Relaxed surfaces of CrSi (P213)

Miller indices refer to the conventional cell with roughly a = 4.6 Å. A slab's termination, or an adsorbate's site, needn't be the most stable one. Unless it was free, the lattice is the bulk crystal's, which may come from another functional.

A (100) slab (12 Cr and 12 Si atoms, net moment 8.8 μB), relaxed in r2SCAN with the first 8 atoms held:
24
Lattice="4.6205 0 0 -0.0341 4.6204 0 0 0 26.8305" pbc="T T F"
Si 0.624 1.627 11.771
Cr 1.596 4.027 11.76
Si 3.857 3.991 12.67
Cr 2.857 1.75 12.786
Cr 0.571 0.734 14.037
Si 1.473 3.125 14.151
Si 2.964 0.751 15.027
Cr 3.857 3.018 15.07
Cr 1.438 4.308 7.249
Si 0.517 2.015 7.31
Si 3.712 3.903 8.038
Cr 2.835 1.648 8.125
Cr 0.522 0.677 9.425
Si 1.545 3.002 9.585
Si 2.901 0.711 10.341
Cr 3.891 2.991 10.466
Si 0.602 1.653 16.389
Cr 1.556 4.055 16.387
Si 3.821 4.123 17.261
Cr 2.836 1.827 17.399
Cr 0.621 0.785 18.714
Si 1.388 3.149 18.753
Si 2.927 0.592 19.572
Cr 3.744 2.919 19.657

A (100) slab (12 Cr and 12 Si atoms, net moment 8.9 μB), relaxed in r2SCAN with the first 8 atoms held:
24
Lattice="4.6205 0 0 -0.0341 4.6204 0 0 0 26.8894" pbc="T T F"
Cr 0.605 0.7 11.76
Si 1.507 3.091 11.873
Si 2.998 0.718 12.75
Cr 3.891 2.985 12.793
Si 0.624 1.627 14.114
Cr 1.596 4.027 14.103
Si 3.857 3.991 15.013
Cr 2.857 1.75 15.129
Cr 0.683 0.531 7.091
Si 1.557 2.842 7.342
Si 3.025 0.663 8.103
Cr 3.861 2.932 8.145
Si 0.668 1.589 9.478
Cr 1.622 3.983 9.508
Si 3.891 3.958 10.371
Cr 2.893 1.704 10.503
Cr 0.58 0.736 16.395
Si 1.473 3.121 16.486
Si 2.952 0.715 17.347
Cr 3.866 3.013 17.421
Si 0.641 1.601 18.768
Cr 1.531 3.978 18.767
Si 3.846 4.35 19.564
Cr 2.908 2.013 19.674

A (110) slab (32 Cr and 32 Si atoms, net moment 26.5 μB), relaxed in r2SCAN with the first 24 atoms held:
64
Lattice="7.9833 0 0 -2.7138 7.5914 0 0 0 27.3005" pbc="T T F"
Cr 1.117 0.003 11.412
Si 6.772 0.036 11.422
Si 1.423 3.832 11.422
Cr 3.751 3.799 11.412
Cr -0.371 2.325 12.093
Cr 2.264 6.121 12.093
Cr 4.92 1.363 12.289
Cr -0.429 5.159 12.289
Cr 2.289 1.973 13.017
Si 5.725 3.526 13.017
Cr 4.923 5.768 13.017
Si 0.376 7.322 13.017
Si 0.356 0.596 13.65
Si 2.991 4.392 13.65
Si 0.39 3.462 13.978
Si 3.025 7.258 13.978
Si 4.098 1.934 14.677
Cr 6.426 1.901 14.667
Si -1.251 5.729 14.677
Cr 1.077 5.697 14.667
Cr 2.303 0.428 15.349
Cr 4.938 4.223 15.349
Cr 2.246 3.261 15.544
Cr 4.88 7.057 15.544
Si -0.191 3.83 7.323
Si 2.529 7.556 7.353
Si 3.313 5.14 7.485
Cr 6.47 1.935 8.128
Cr 1.097 5.736 8.14
Si -1.278 5.813 8.149
Si 4.089 2.052 8.191
Cr 2.408 0.422 8.793
Cr 5.012 4.239 8.791
Cr 2.075 3.296 8.907
Cr 4.692 7.027 8.897
Si 0.401 1.559 9.688
Cr 4.929 0.112 9.829
Cr -0.403 3.879 9.815
Si 3.003 5.397 9.841
Si 5.642 2.51 10.392
Si 0.294 6.308 10.411
Si 3.004 1.581 10.736
Si 5.67 5.388 10.718
Cr 4.914 0.032 16.245
Si 0.438 1.632 16.213
Si 3.076 5.408 16.22
Cr -0.403 3.845 16.262
Si 5.6 2.495 16.898
Si 0.221 6.245 16.912
Si 5.735 5.355 17.212
Si 3.064 1.55 17.268
Si 6.76 0.141 17.785
Si 1.406 3.959 17.878
Cr 1.102 0.033 17.958
Cr 3.756 3.8 17.955
Cr -0.413 2.442 18.466
Cr 2.3 6.169 18.579
Cr 4.945 1.356 18.91
Cr -0.504 5.185 18.97
Cr 1.913 2.041 19.49
Si 5.673 3.587 19.502
Cr 4.797 5.862 19.492
Si 0.372 7.43 19.455
Si 7.471 0.673 20.037

A (210) slab (20 Cr and 20 Si atoms, net moment 17 μB), relaxed in r2SCAN with the first 12 atoms held:
40
Lattice="4.6205 0 0 0.1024 10.3618 0 0 0 23.1393" pbc="T T F"
Si 3.08 1.022 9.819
Cr 4.049 6.065 9.798
Si 0.695 0.093 11.26
Cr 1.763 5.409 11.27
Si 1.622 2.82 11.426
Cr 0.764 8.02 11.368
Si 3.996 4.448 11.62
Cr 3.058 9.66 11.705
Cr 4.015 1.93 11.858
Si 3.148 7.248 11.879
Cr 1.729 1.273 13.331
Si 0.764 6.32 13.321
Cr 1.334 3.218 7.128
Si 1.768 0.653 7.173
Si 1.02 8.226 7.21
Cr 1.097 5.771 7.348
Si 3.442 4.856 7.541
Si 3.618 2.277 7.577
Cr 4.199 10.145 7.706
Cr 3.28 7.37 7.777
Cr 1.866 9.552 9.176
Cr 0.704 1.752 9.277
Si 0.682 4.181 9.333
Si 1.708 7.028 9.448
Si 4.094 8.625 9.593
Cr 2.961 3.435 9.666
Cr 0.708 3.887 13.416
Si 1.745 9.016 13.496
Si 4.002 0.276 13.672
Cr 3.002 5.55 13.741
Si 3.079 3.171 13.843
Cr 4.147 8.18 13.924
Si 0.683 2.302 15.398
Cr 1.978 7.396 15.367
Cr 0.892 10.12 15.536
Si 1.512 4.819 15.562
Si 4.318 6.563 15.733
Cr 2.975 1.435 15.76
Cr 3.821 4.175 15.979
Si 3.232 9.37 15.96

A (111) slab (16 Cr and 16 Si atoms, net moment 15.8 μB), relaxed in r2SCAN with the first 14 atoms held:
32
Lattice="6.5103 0 0 -3.2551 5.6937 0 0 0 24.5908" pbc="T T F"
Cr 0.9 2.504 10.619
Cr -1.628 3.792 10.653
Cr 0.704 5.337 10.657
Si 1.628 0.346 11.439
Si 5.516 1.378 11.372
Si 2.589 4.206 11.426
Cr 3.278 1.976 12.129
Si 0.033 3.844 12.462
Cr 4.883 0.015 13.314
Cr 0.704 1.56 13.318
Cr -2.355 4.42 13.28
Si 2.261 3.294 14.033
Si 2.589 0.429 14.087
Si 4.883 2.263 14.1
Si -2.443 5.503 6.897
Cr 4.22 0.646 7.898
Cr 1.682 1.741 8.014
Cr 3.808 3.408 7.962
Si -0.885 4.956 8.653
Si -0.665 2.386 8.78
Si 1.569 4.067 8.779
Cr 0.087 0.015 9.439
Si 3.322 1.926 9.843
Cr 0.027 3.894 14.765
Si 0.023 0.041 15.113
Cr 4.17 0.655 15.951
Cr 1.728 1.864 16.045
Cr 3.898 3.461 16
Si -0.581 2.427 16.685
Si -0.958 5.07 16.741
Si 1.533 4.165 16.799
Cr 0.095 0.179 17.483
